Relaxed structures from a DFT study of interstitial F at the C core of the basal 90° Shockley partial in SiC (P63mc)

They can include metastable forms and reference structures, such as a clean host or a free molecule. Learned potentials proposed many of the starting structures, and made any amorphous part.

The defect in the dipole's cell (C448FSi448, net moment 1 μB), relaxed in r2SCAN:
897
Lattice="19.5304 -20.1947 -1.4829 17.7455 20.1947 1.5496 0 0 12.3107" pbc="T T T"
C 6.968 -3.03 -0.158
Si 6.92 -4.873 -0.062
C 19.096 -17.976 -0.006
Si 20.903 -17.357 0
C 20.987 -15.459 0.014
C 15.691 -15.422 -0.001
Si 17.469 -14.801 0.009
Si 22.786 -14.837 0.016
C 17.501 -12.908 0.023
C 22.818 -12.927 0.034
Si 15.74 -12.271 0.02
Si 21.047 -12.293 0.032
Si 26.395 -12.321 0.046
C 10.43 -10.407 0.019
C 15.737 -10.393 0.031
C 21.054 -10.395 0.044
Si 13.964 -9.77 0.028
Si 19.275 -9.763 0.041
C 8.645 -7.944 0.001
C 13.94 -7.893 0.04
Si 10.411 -7.327 0.03
Si 15.696 -7.254 0.049
C 10.395 -5.472 0.048
C 31.804 -5.317 0.036
Si 28.176 -4.587 0.04
C 33.719 -2.813 0.01
C 28.166 -2.608 0.007
Si 5.253 -2.38 -0.025
Si 31.956 -2.155 -0.009
C 26.402 -10.399 0.054
Si 24.622 -9.756 0.052
C 19.252 -7.865 0.054
C 24.616 -7.835 0.065
C 29.971 -7.826 0.054
Si 21.024 -7.236 0.062
Si 26.398 -7.186 0.067
C 15.646 -5.372 0.067
C 20.971 -5.342 0.08
C 26.382 -5.261 0.08
Si 12.123 -4.786 0.055
Si 17.394 -4.728 0.076
Si 22.739 -4.699 0.09
C 12.059 -2.898 0.084
C 17.287 -2.835 0.096
C 22.629 -2.803 0.118
Si 10.289 -2.301 0.065
Si 15.49 -2.216 0.098
Si 20.8 -2.192 0.107
Si 26.232 -2.089 0.131
C 15.287 -0.33 0.123
C 20.595 -0.307 0.125
Si 13.465 0.288 0.149
Si 18.784 0.322 0.11
C 5.569 -0.589 0.23
C 10.049 -0.419 0.163
Si 24.055 0.373 0.186
C 25.864 -0.223 0.3
C 7.134 -0.53 0.932
C 29.601 -0.197 1.312
Si 7.686 -2.343 1.391
Si 31.408 0.394 1.442
Si 6.843 2.742 1.428
Si 18.247 -17.336 1.534
C 18.33 -15.444 1.547
Si 14.839 -14.771 1.54
Si 7.763 -7.336 1.532
C 7.76 -5.48 1.509
C 4.366 -2.965 1.517
C 30.987 -2.759 1.542
Si 2.667 -2.247 1.497
Si 34.654 -2.19 1.545
Si 29.2 -2.063 1.508
C 2.825 -0.347 1.496
C 34.857 -0.295 1.512
Si 4.616 0.243 1.536
Si 36.668 0.327 1.532
C 4.948 2.143 1.47
C 31.585 2.278 1.511
Si 33.364 2.886 1.53
Si 28.173 3.029 1.531
C 6.839 4.667 1.49
C 28.185 4.872 1.545
Si 8.647 5.292 1.546
Si 29.954 5.46 1.546
C 8.645 7.225 1.55
Si 10.432 10.436 1.545
C 15.793 12.306 1.537
C 21.091 12.269 1.543
Si 17.577 12.923 1.537
Si 22.864 12.874 1.541
Si 12.238 12.971 1.533
C 22.888 14.741 1.524
C 17.628 14.814 1.522
Si 19.419 15.434 1.52
Si 14.09 15.481 1.515
C 19.527 17.327 1.501
Si 17.793 17.986 1.497
C 23.663 -15.481 1.552
Si 20.118 -14.819 1.553
C 25.494 -12.952 1.578
C 14.859 -12.89 1.555
C 20.154 -12.918 1.568
Si 13.095 -12.261 1.553
Si 18.388 -12.285 1.565
Si 23.718 -12.305 1.576
C 13.087 -10.397 1.563
C 18.39 -10.395 1.577
C 23.728 -10.395 1.588
Si 11.312 -9.79 1.559
Si 16.616 -9.762 1.573
Si 21.945 -9.762 1.586
Si 27.293 -9.754 1.596
C 11.297 -7.927 1.563
C 16.589 -7.873 1.586
C 21.929 -7.855 1.599
C 27.295 -7.822 1.603
Si 13.049 -7.279 1.575
Si 18.353 -7.244 1.595
Si 23.707 -7.217 1.606
Si 29.077 -7.178 1.592
C 13.009 -5.404 1.591
C 18.298 -5.356 1.612
C 23.667 -5.315 1.623
C 29.088 -5.24 1.581
Si 9.497 -4.826 1.56
Si 14.746 -4.743 1.605
Si 20.056 -4.717 1.621
Si 25.445 -4.654 1.629
Si 30.917 -4.665 1.571
C 9.453 -2.935 1.583
C 14.645 -2.851 1.628
C 19.943 -2.823 1.643
Si 12.853 -2.242 1.632
Si 18.133 -2.202 1.637
C 10.556 2.132 1.623
C 15.958 2.204 1.627
C 21.263 2.227 1.635
C 26.44 2.389 1.637
Si 12.337 2.785 1.625
Si 17.716 2.837 1.623
Si 22.996 2.879 1.638
C 12.264 4.689 1.588
C 17.63 4.725 1.601
C 22.933 4.759 1.606
Si 14.041 5.338 1.592
Si 19.39 5.363 1.6
Si 24.671 5.435 1.594
C 14.006 7.245 1.573
C 19.348 7.253 1.58
C 24.651 7.301 1.576
C 29.958 7.326 1.561
Si 12.217 7.872 1.566
Si 17.566 7.876 1.575
Si 22.874 7.894 1.578
Si 28.185 7.932 1.562
C 12.212 9.784 1.552
C 17.551 9.765 1.558
C 22.859 9.762 1.563
Si 15.777 10.405 1.553
Si 21.088 10.388 1.559
Si 26.399 10.39 1.563
C 25.357 -2.75 1.666
Si 23.493 -2.165 1.662
C 12.575 -0.364 1.703
C 17.94 -0.317 1.65
C 23.238 -0.283 1.711
Si 10.686 0.23 1.746
Si 16.124 0.311 1.655
Si 21.431 0.338 1.668
Si 26.62 0.548 1.875
Si 7.162 0.209 2.737
Si 28.841 0.557 2.82
Si 6.898 -4.859 3.038
C 6.93 -3.002 2.983
Si 5.243 -2.288 3.04
C 32.216 -0.265 2.995
Si 2.013 0.308 3.032
Si 34.026 0.351 3.046
C 7.649 2.087 2.98
C 2.233 2.201 3.022
C 29.012 2.397 3.049
Si 4.064 2.811 3.012
Si 5.942 5.319 3.033
C 16.873 17.356 3.04
C 19.096 -17.974 3.075
Si 20.904 -17.353 3.083
C 20.987 -15.458 3.092
C 15.691 -15.423 3.077
Si 17.469 -14.802 3.087
Si 22.785 -14.838 3.096
C 17.502 -12.908 3.101
C 22.819 -12.929 3.112
Si 15.74 -12.271 3.097
Si 21.047 -12.294 3.11
Si 26.393 -12.323 3.124
C 10.43 -10.406 3.094
C 15.736 -10.393 3.108
C 21.054 -10.396 3.122
C 26.401 -10.401 3.131
Si 13.963 -9.768 3.103
Si 19.275 -9.763 3.119
Si 24.621 -9.756 3.13
C 8.644 -7.941 3.075
C 13.939 -7.89 3.112
C 19.252 -7.866 3.131
C 24.616 -7.836 3.142
C 29.971 -7.827 3.132
Si 10.407 -7.32 3.09
Si 15.695 -7.253 3.124
Si 21.024 -7.236 3.14
Si 26.398 -7.187 3.145
C 10.385 -5.459 3.093
C 15.643 -5.37 3.14
C 31.803 -5.318 3.114
Si 12.12 -4.792 3.127
Si 28.176 -4.587 3.117
C 33.719 -2.813 3.09
C 28.166 -2.608 3.084
Si 31.955 -2.155 3.069
C 5.403 -0.389 3.075
C 34.2 2.239 3.069
Si 9.538 2.674 3.113
Si 30.773 2.952 3.056
C 9.531 4.62 3.103
C 14.953 4.711 3.136
C 20.289 4.735 3.144
C 25.555 4.833 3.134
C 30.816 4.821 3.08
Si 11.328 5.293 3.116
Si 16.722 5.352 3.136
Si 22.039 5.382 3.141
Si 27.308 5.474 3.093
C 11.317 7.221 3.102
C 16.681 7.25 3.117
C 22.004 7.264 3.12
C 27.301 7.331 3.099
Si 9.536 7.863 3.091
Si 14.893 7.872 3.111
Si 20.225 7.879 3.117
Si 25.525 7.918 3.111
C 9.54 9.788 3.083
C 14.885 9.772 3.095
C 20.207 9.758 3.1
C 25.514 9.776 3.103
Si 13.107 10.416 3.089
Si 18.435 10.394 3.095
Si 23.74 10.386 3.099
C 13.122 12.329 3.075
C 18.445 12.285 3.079
C 23.737 12.255 3.084
Si 14.915 12.941 3.073
Si 20.219 12.897 3.079
C 14.963 14.838 3.058
C 20.257 14.774 3.066
Si 22.035 15.368 3.074
Si 16.766 15.458 3.058
C 20.971 -5.342 3.157
C 26.382 -5.261 3.158
Si 17.391 -4.726 3.151
Si 22.739 -4.699 3.167
C 12.047 -2.909 3.154
C 17.28 -2.834 3.17
C 22.629 -2.803 3.195
Si 10.272 -2.35 3.163
Si 15.479 -2.214 3.169
Si 20.801 -2.191 3.184
Si 26.233 -2.089 3.208
C 15.262 -0.33 3.193
C 20.596 -0.306 3.202
Si 13.422 0.283 3.223
Si 18.785 0.322 3.187
C 13.268 2.177 3.171
C 18.623 2.214 3.166
C 23.879 2.259 3.184
Si 15.037 2.819 3.162
Si 20.369 2.851 3.168
Si 25.577 2.975 3.172
Si 24.055 0.373 3.263
C 9.83 -0.523 3.407
C 25.863 -0.223 3.377
C 8.23 -0.559 4.036
C 29.598 -0.197 4.389
Si 7.849 -2.387 4.471
Si 31.407 0.395 4.521
Si 6.764 2.764 4.526
Si 18.249 -17.335 4.615
C 23.659 -15.475 4.638
C 18.331 -15.443 4.626
Si 14.838 -14.77 4.617
Si 20.119 -14.819 4.635
C 14.858 -12.889 4.633
C 20.155 -12.918 4.647
Si 13.095 -12.261 4.629
Si 18.389 -12.285 4.643
C 13.086 -10.395 4.639
Si 11.311 -9.788 4.632
C 11.294 -7.923 4.63
Si 7.761 -7.343 4.61
Si 13.049 -7.283 4.649
C 7.767 -5.49 4.586
Si 9.526 -4.89 4.647
Si 30.917 -4.665 4.649
C 4.383 -2.905 4.583
C 30.987 -2.759 4.62
Si 2.669 -2.228 4.581
Si 34.65 -2.19 4.627
Si 29.2 -2.064 4.586
C 2.844 -0.33 4.578
C 34.85 -0.294 4.597
Si 4.651 0.29 4.58
Si 36.657 0.33 4.623
C 4.914 2.18 4.564
C 31.585 2.278 4.59
Si 33.364 2.886 4.608
Si 28.173 3.029 4.608
C 6.82 4.675 4.577
C 28.185 4.872 4.622
Si 8.63 5.279 4.629
Si 29.954 5.46 4.623
C 8.641 7.216 4.628
C 14 7.239 4.649
C 29.957 7.327 4.638
Si 12.209 7.861 4.641
Si 28.184 7.933 4.639
C 12.209 9.777 4.627
C 17.551 9.764 4.637
C 22.858 9.762 4.641
Si 10.431 10.434 4.621
Si 15.777 10.404 4.631
Si 21.087 10.387 4.637
Si 26.398 10.391 4.638
C 15.792 12.305 4.615
C 21.09 12.267 4.622
Si 17.575 12.923 4.615
Si 22.863 12.868 4.624
Si 12.238 12.971 4.611
C 22.884 14.729 4.613
C 17.624 14.814 4.602
Si 19.413 15.434 4.603
Si 14.089 15.481 4.594
C 19.514 17.33 4.592
Si 17.78 17.986 4.582
C 17.955 19.882 4.569
C 25.492 -12.948 4.658
Si 23.717 -12.304 4.656
C 18.39 -10.395 4.654
C 23.727 -10.395 4.666
Si 16.616 -9.762 4.65
Si 21.945 -9.761 4.664
Si 27.293 -9.755 4.674
C 16.589 -7.873 4.661
C 21.929 -7.855 4.677
C 27.295 -7.823 4.68
Si 18.353 -7.244 4.671
Si 23.707 -7.218 4.684
Si 29.077 -7.179 4.669
C 13.009 -5.411 4.662
C 18.297 -5.356 4.687
C 23.667 -5.315 4.701
C 29.087 -5.24 4.658
Si 14.745 -4.745 4.679
Si 20.055 -4.717 4.698
Si 25.445 -4.654 4.707
C 9.535 -3.057 4.685
C 14.643 -2.854 4.701
C 19.942 -2.823 4.718
C 25.358 -2.75 4.743
Si 12.85 -2.253 4.706
Si 18.131 -2.203 4.71
Si 23.494 -2.165 4.739
C 17.936 -0.317 4.722
Si 16.118 0.31 4.723
Si 21.432 0.338 4.745
C 10.514 2.093 4.69
C 15.958 2.202 4.702
C 21.265 2.227 4.712
C 26.44 2.389 4.714
Si 12.311 2.769 4.692
Si 17.716 2.836 4.7
Si 22.997 2.879 4.716
C 12.247 4.673 4.664
C 17.629 4.724 4.678
C 22.933 4.759 4.684
Si 14.03 5.33 4.667
Si 19.39 5.363 4.678
Si 24.672 5.434 4.672
C 19.348 7.253 4.659
C 24.651 7.301 4.653
Si 17.565 7.875 4.653
Si 22.874 7.894 4.655
C 12.562 -0.373 4.779
C 23.24 -0.283 4.789
Si 10.674 0.195 4.874
Si 26.618 0.548 4.95
Si 7.453 0.21 5.792
Si 28.841 0.558 5.898
C 5.582 -0.369 6.033
C 7.681 2.105 6.037
Si 6.923 -4.848 6.113
C 6.995 -2.975 6.05
Si 5.308 -2.263 6.088
Si 31.954 -2.155 6.149
C 32.214 -0.264 6.076
Si 2.032 0.314 6.115
Si 34.025 0.352 6.13
C 2.231 2.206 6.109
C 34.201 2.24 6.148
C 29.012 2.397 6.127
Si 4.054 2.822 6.11
Si 30.772 2.953 6.133
Si 5.935 5.328 6.122
C 14.962 14.838 6.137
C 20.267 14.789 6.145
Si 22.045 15.401 6.144
Si 16.764 15.458 6.138
C 16.869 17.356 6.125
C 19.099 -17.973 6.157
Si 20.908 -17.356 6.169
C 20.989 -15.458 6.175
C 15.691 -15.421 6.154
Si 17.469 -14.801 6.165
Si 22.788 -14.838 6.183
C 17.502 -12.908 6.178
C 22.819 -12.928 6.193
Si 15.741 -12.271 6.174
Si 21.048 -12.293 6.189
Si 26.394 -12.323 6.205
C 10.432 -10.406 6.171
C 15.737 -10.393 6.185
C 21.054 -10.396 6.2
C 26.402 -10.401 6.21
Si 13.964 -9.771 6.18
Si 19.275 -9.763 6.197
Si 24.621 -9.757 6.209
C 8.646 -7.947 6.153
C 13.939 -7.894 6.187
C 19.251 -7.866 6.209
C 24.616 -7.836 6.22
C 29.971 -7.827 6.209
Si 10.415 -7.341 6.174
Si 15.695 -7.255 6.2
Si 21.023 -7.236 6.217
Si 26.398 -7.187 6.222
C 10.404 -5.494 6.183
C 15.644 -5.372 6.215
C 20.971 -5.342 6.234
C 26.382 -5.262 6.236
C 31.803 -5.317 6.191
Si 12.133 -4.81 6.208
Si 17.392 -4.728 6.227
Si 22.739 -4.7 6.245
Si 28.176 -4.588 6.195
C 12.081 -2.929 6.241
C 17.283 -2.835 6.245
C 33.717 -2.813 6.17
C 28.166 -2.609 6.161
Si 15.484 -2.217 6.242
C 13.263 2.171 6.236
C 18.625 2.213 6.241
Si 9.551 2.685 6.192
Si 15.034 2.817 6.232
Si 20.37 2.85 6.245
C 9.535 4.624 6.183
C 14.95 4.709 6.21
C 20.29 4.734 6.221
C 25.556 4.832 6.212
C 30.815 4.822 6.158
Si 11.328 5.293 6.196
Si 16.721 5.351 6.211
Si 22.04 5.382 6.218
Si 27.308 5.474 6.17
C 11.317 7.22 6.181
C 16.679 7.249 6.194
C 22.004 7.264 6.197
C 27.301 7.331 6.176
Si 9.535 7.86 6.168
Si 14.891 7.87 6.186
Si 20.225 7.879 6.195
Si 25.526 7.918 6.187
C 9.54 9.787 6.16
C 14.884 9.77 6.171
C 20.208 9.76 6.179
C 25.515 9.775 6.179
Si 13.106 10.414 6.164
Si 18.438 10.397 6.173
Si 23.739 10.383 6.178
C 23.738 12.25 6.164
C 13.122 12.327 6.152
C 18.449 12.29 6.157
Si 14.914 12.94 6.151
Si 20.225 12.906 6.157
C 22.629 -2.803 6.272
Si 10.314 -2.396 6.255
Si 20.8 -2.192 6.261
Si 26.233 -2.09 6.286
C 15.27 -0.332 6.263
C 20.597 -0.307 6.277
Si 13.435 0.278 6.291
Si 18.787 0.322 6.259
Si 24.055 0.374 6.341
C 23.879 2.259 6.262
Si 25.577 2.975 6.25
C 9.905 -0.564 6.518
C 25.867 -0.223 6.455
C 8.327 -0.554 7.186
C 29.593 -0.197 7.468
C 4.419 -2.895 7.635
Si 7.891 -2.378 7.566
Si 2.7 -2.224 7.648
C 2.918 -0.33 7.63
Si 4.758 0.276 7.608
Si 31.405 0.396 7.6
C 4.945 2.174 7.638
Si 6.793 2.766 7.605
Si 18.247 -17.333 7.692
C 18.33 -15.442 7.703
Si 14.838 -14.77 7.695
Si 20.118 -14.818 7.713
C 25.496 -12.953 7.739
C 14.859 -12.89 7.71
C 20.154 -12.917 7.724
Si 13.096 -12.262 7.708
Si 18.388 -12.284 7.721
Si 23.72 -12.306 7.735
C 13.089 -10.398 7.717
C 18.39 -10.395 7.732
C 23.728 -10.396 7.744
Si 11.314 -9.795 7.713
Si 16.615 -9.762 7.728
Si 21.946 -9.762 7.742
C 11.3 -7.936 7.715
C 16.587 -7.873 7.739
Si 7.764 -7.345 7.686
Si 13.053 -7.292 7.728
Si 18.352 -7.244 7.749
Si 29.077 -7.178 7.747
C 7.775 -5.492 7.663
C 13.021 -5.424 7.743
C 29.087 -5.24 7.736
Si 9.538 -4.907 7.729
Si 30.916 -4.665 7.727
C 30.985 -2.759 7.698
Si 34.654 -2.189 7.706
Si 29.198 -2.065 7.664
C 34.86 -0.293 7.677
Si 36.676 0.33 7.707
C 31.583 2.279 7.667
Si 33.363 2.887 7.686
Si 28.173 3.029 7.686
C 6.829 4.678 7.653
C 12.254 4.675 7.74
C 28.185 4.872 7.699
Si 8.637 5.285 7.709
Si 14.034 5.332 7.743
Si 24.672 5.434 7.749
Si 29.954 5.46 7.7
C 8.644 7.22 7.706
C 14.002 7.241 7.727
C 19.348 7.254 7.736
C 24.651 7.3 7.73
C 29.958 7.327 7.716
Si 12.212 7.864 7.717
Si 17.566 7.877 7.73
Si 22.874 7.893 7.733
Si 28.185 7.932 7.716
C 12.21 9.779 7.704
C 17.552 9.767 7.714
C 22.859 9.761 7.719
Si 10.432 10.435 7.698
Si 15.777 10.405 7.707
Si 21.089 10.391 7.714
Si 26.398 10.387 7.716
C 15.794 12.307 7.692
C 21.096 12.274 7.698
Si 17.578 12.926 7.693
Si 22.868 12.88 7.698
Si 12.238 12.971 7.688
C 17.628 14.817 7.68
C 22.899 14.751 7.68
Si 19.418 15.441 7.681
Si 14.089 15.482 7.673
C 19.521 17.336 7.671
Si 17.786 17.989 7.664
C 17.968 19.885 7.651
Si 27.293 -9.753 7.751
C 21.929 -7.855 7.754
C 27.295 -7.822 7.758
Si 23.707 -7.217 7.761
C 18.297 -5.356 7.764
C 23.667 -5.315 7.779
Si 14.754 -4.751 7.758
Si 20.056 -4.718 7.775
Si 25.445 -4.654 7.785
C 9.563 -3.08 7.772
C 14.666 -2.86 7.779
C 19.943 -2.824 7.795
C 25.358 -2.749 7.821
Si 12.883 -2.262 7.787
Si 18.134 -2.204 7.786
Si 23.494 -2.165 7.817
C 17.946 -0.318 7.795
Si 16.134 0.309 7.792
Si 21.431 0.337 7.822
C 10.538 2.082 7.76
C 15.962 2.202 7.772
C 21.264 2.226 7.79
C 26.441 2.389 7.792
Si 12.324 2.77 7.765
Si 17.718 2.837 7.774
Si 22.996 2.879 7.794
C 17.631 4.725 7.754
C 22.933 4.759 7.761
Si 19.391 5.363 7.754
C 12.618 -0.378 7.854
C 23.24 -0.283 7.866
Si 10.75 0.172 7.959
Si 26.617 0.549 8.029
Si 7.549 0.214 8.889
Si 28.843 0.559 8.98
C 7.013 -2.977 9.122
C 5.631 -0.402 9.085
C 7.733 2.129 9.1
C 19.1 -17.974 9.228
Si 20.91 -17.357 9.238
C 20.989 -15.459 9.248
C 15.69 -15.421 9.232
Si 17.468 -14.8 9.242
C 8.649 -7.953 9.228
Si 6.933 -4.849 9.192
C 33.717 -2.813 9.246
C 28.165 -2.609 9.24
Si 5.326 -2.268 9.158
Si 31.955 -2.155 9.226
C 32.214 -0.264 9.152
Si 2.114 0.304 9.2
Si 34.025 0.352 9.204
C 2.25 2.199 9.187
C 34.199 2.241 9.225
C 29.011 2.398 9.205
Si 4.077 2.803 9.199
Si 30.772 2.953 9.212
C 4.141 4.711 9.2
C 30.815 4.822 9.236
Si 5.95 5.314 9.21
Si 27.308 5.475 9.248
Si 9.539 7.866 9.245
C 9.541 9.791 9.237
C 14.886 9.774 9.247
Si 13.108 10.418 9.24
Si 18.439 10.399 9.25
C 13.123 12.33 9.228
C 18.452 12.293 9.234
C 23.739 12.253 9.238
Si 14.915 12.942 9.228
Si 20.23 12.911 9.234
C 14.964 14.839 9.214
C 20.277 14.796 9.219
Si 22.06 15.412 9.212
Si 16.767 15.46 9.216
C 16.873 17.358 9.203
Si 22.79 -14.841 9.256
C 17.501 -12.907 9.256
C 22.82 -12.93 9.269
Si 15.74 -12.271 9.253
Si 21.048 -12.294 9.266
Si 26.397 -12.321 9.281
C 10.433 -10.408 9.252
C 15.737 -10.393 9.264
C 21.054 -10.396 9.277
C 26.402 -10.399 9.287
Si 13.964 -9.77 9.261
Si 19.275 -9.763 9.274
Si 24.622 -9.756 9.286
C 13.939 -7.893 9.271
C 19.251 -7.865 9.287
C 24.615 -7.835 9.298
C 29.971 -7.825 9.287
Si 10.418 -7.346 9.255
Si 15.696 -7.256 9.281
Si 21.023 -7.236 9.295
Si 26.398 -7.186 9.3
C 10.413 -5.5 9.268
C 15.646 -5.374 9.297
C 20.971 -5.342 9.312
C 26.382 -5.261 9.313
C 31.803 -5.317 9.269
Si 12.148 -4.822 9.288
Si 17.395 -4.729 9.307
Si 22.739 -4.699 9.322
Si 28.175 -4.587 9.273
C 12.121 -2.952 9.318
C 17.291 -2.837 9.325
Si 10.368 -2.425 9.329
Si 15.496 -2.22 9.323
Si 20.8 -2.192 9.339
C 15.307 -0.334 9.335
Si 18.784 0.321 9.339
C 13.287 2.178 9.306
C 18.622 2.213 9.319
C 23.879 2.26 9.34
Si 9.583 2.705 9.258
Si 15.047 2.824 9.306
Si 20.369 2.85 9.323
Si 25.577 2.975 9.329
C 9.553 4.64 9.257
C 14.959 4.715 9.286
C 20.289 4.734 9.298
C 25.556 4.833 9.29
Si 11.34 5.305 9.272
Si 16.726 5.355 9.287
Si 22.039 5.381 9.296
C 11.324 7.229 9.258
C 16.683 7.252 9.27
C 22.004 7.264 9.275
C 27.302 7.332 9.254
Si 14.895 7.875 9.262
Si 20.226 7.881 9.272
Si 25.525 7.917 9.265
C 20.209 9.762 9.256
C 25.514 9.773 9.256
Si 23.74 10.384 9.254
C 22.629 -2.803 9.35
Si 26.233 -2.09 9.364
C 20.595 -0.307 9.356
Si 13.498 0.284 9.353
Si 24.055 0.374 9.419
C 25.868 -0.223 9.533
C 10.046 -0.605 9.571
C 8.568 -0.559 10.185
C 29.596 -0.197 10.546
Si 7.909 -2.366 10.626
C 7.781 -5.508 10.734
C 4.408 -2.911 10.703
Si 2.704 -2.223 10.726
Si 29.199 -2.064 10.742
C 2.986 -0.342 10.741
C 34.862 -0.294 10.745
Si 31.406 0.396 10.677
C 4.951 2.19 10.737
C 31.583 2.279 10.745
Si 6.861 2.722 10.718
C 6.854 4.666 10.741
Si 14.089 15.482 10.749
C 19.537 17.339 10.739
Si 17.801 17.99 10.736
C 18.012 19.885 10.726
Si 18.247 -17.335 10.765
C 23.667 -15.481 10.794
C 18.33 -15.443 10.779
Si 14.838 -14.77 10.773
Si 20.118 -14.819 10.787
C 25.496 -12.951 10.813
C 14.859 -12.889 10.789
C 20.154 -12.918 10.801
Si 13.095 -12.262 10.786
Si 18.388 -12.284 10.798
Si 23.72 -12.305 10.81
C 13.088 -10.397 10.797
C 18.39 -10.395 10.81
C 23.728 -10.395 10.821
Si 11.313 -9.791 10.795
Si 16.616 -9.762 10.807
Si 21.946 -9.762 10.819
Si 27.294 -9.753 10.829
C 11.297 -7.928 10.802
C 16.588 -7.873 10.819
C 21.929 -7.855 10.832
C 27.295 -7.822 10.836
Si 7.766 -7.353 10.76
Si 13.051 -7.287 10.814
Si 18.353 -7.244 10.828
Si 23.707 -7.217 10.839
Si 29.077 -7.178 10.825
C 13.018 -5.416 10.834
C 18.298 -5.356 10.845
C 29.088 -5.24 10.814
Si 9.538 -4.902 10.807
Si 14.755 -4.75 10.841
Si 30.917 -4.665 10.805
C 9.567 -3.08 10.839
C 30.986 -2.759 10.775
Si 34.657 -2.189 10.778
Si 4.956 0.249 10.792
Si 36.677 0.329 10.767
C 10.588 2.123 10.82
Si 12.354 2.795 10.833
Si 33.363 2.887 10.763
Si 28.172 3.029 10.765
C 12.274 4.696 10.816
C 17.631 4.725 10.833
C 22.932 4.759 10.839
C 28.185 4.872 10.778
Si 8.653 5.297 10.786
Si 14.047 5.343 10.819
Si 19.391 5.363 10.833
Si 24.671 5.434 10.827
Si 29.954 5.46 10.779
C 8.649 7.23 10.782
C 14.009 7.249 10.803
C 19.348 7.254 10.813
C 24.651 7.301 10.809
C 29.959 7.326 10.794
Si 12.22 7.875 10.793
Si 17.566 7.878 10.807
Si 22.874 7.893 10.81
Si 28.186 7.931 10.795
C 12.213 9.786 10.78
C 17.552 9.767 10.791
C 22.859 9.761 10.795
Si 10.433 10.437 10.776
Si 15.778 10.406 10.785
Si 21.09 10.392 10.791
Si 26.4 10.384 10.793
C 15.795 12.308 10.769
C 21.097 12.275 10.775
Si 17.58 12.926 10.77
Si 22.871 12.882 10.773
Si 12.238 12.972 10.766
C 17.632 14.818 10.755
C 22.905 14.753 10.753
Si 19.425 15.444 10.755
C 23.667 -5.314 10.856
Si 20.056 -4.718 10.854
Si 25.445 -4.654 10.862
C 14.67 -2.86 10.864
C 19.944 -2.824 10.875
C 25.357 -2.749 10.899
Si 12.892 -2.256 10.866
Si 18.134 -2.204 10.869
Si 23.493 -2.165 10.895
C 12.71 -0.367 10.904
C 17.943 -0.318 10.88
C 23.239 -0.283 10.944
Si 16.129 0.31 10.881
Si 21.43 0.337 10.901
C 15.959 2.203 10.856
C 21.263 2.226 10.868
C 26.44 2.389 10.87
Si 17.717 2.837 10.855
Si 22.995 2.879 10.872
Si 10.914 0.219 10.965
F 6.745 0.622 10.969
Si 26.619 0.549 11.11
Si 8.285 0.239 11.979
Si 28.841 0.558 12.057
C 32.218 -0.264 12.227
Si 2.065 0.303 12.24
Si 34.028 0.351 12.277
C 2.238 2.199 12.259
C 7.928 2.191 12.251
C 34.201 2.239 12.301
C 29.012 2.397 12.283
Si 4.067 2.807 12.255
Si 30.772 2.953 12.29
C 9.598 4.698 12.334
C 30.815 4.821 12.314
Si 5.949 5.318 12.27
Si 11.365 5.336 12.349
Si 27.308 5.474 12.326
C 11.336 7.248 12.335
C 16.683 7.251 12.348
C 27.302 7.331 12.332
Si 9.543 7.868 12.322
Si 14.896 7.876 12.342
Si 20.225 7.88 12.349
Si 25.526 7.918 12.344
C 9.542 9.792 12.316
C 14.886 9.774 12.326
C 20.208 9.76 12.332
C 25.515 9.775 12.336
Si 13.108 10.418 12.32
Si 18.438 10.398 12.328
Si 23.739 10.384 12.331
C 13.123 12.33 12.307
C 18.45 12.291 12.312
C 23.738 12.252 12.315
Si 14.915 12.941 12.306
Si 20.227 12.907 12.311
C 14.964 14.838 12.291
C 20.273 14.789 12.294
Si 22.054 15.399 12.285
Si 16.768 15.459 12.29
C 16.876 17.356 12.273
C 13.273 2.182 12.399
C 18.621 2.213 12.399
C 23.879 2.259 12.417
Si 9.668 2.796 12.351
Si 15.041 2.823 12.392
Si 20.368 2.85 12.401
Si 25.577 2.975 12.406
C 14.956 4.716 12.367
C 20.289 4.734 12.377
C 25.555 4.833 12.368
Si 16.725 5.354 12.367
Si 22.039 5.382 12.374
C 22.004 7.264 12.353
C 17.984 19.882 13.787
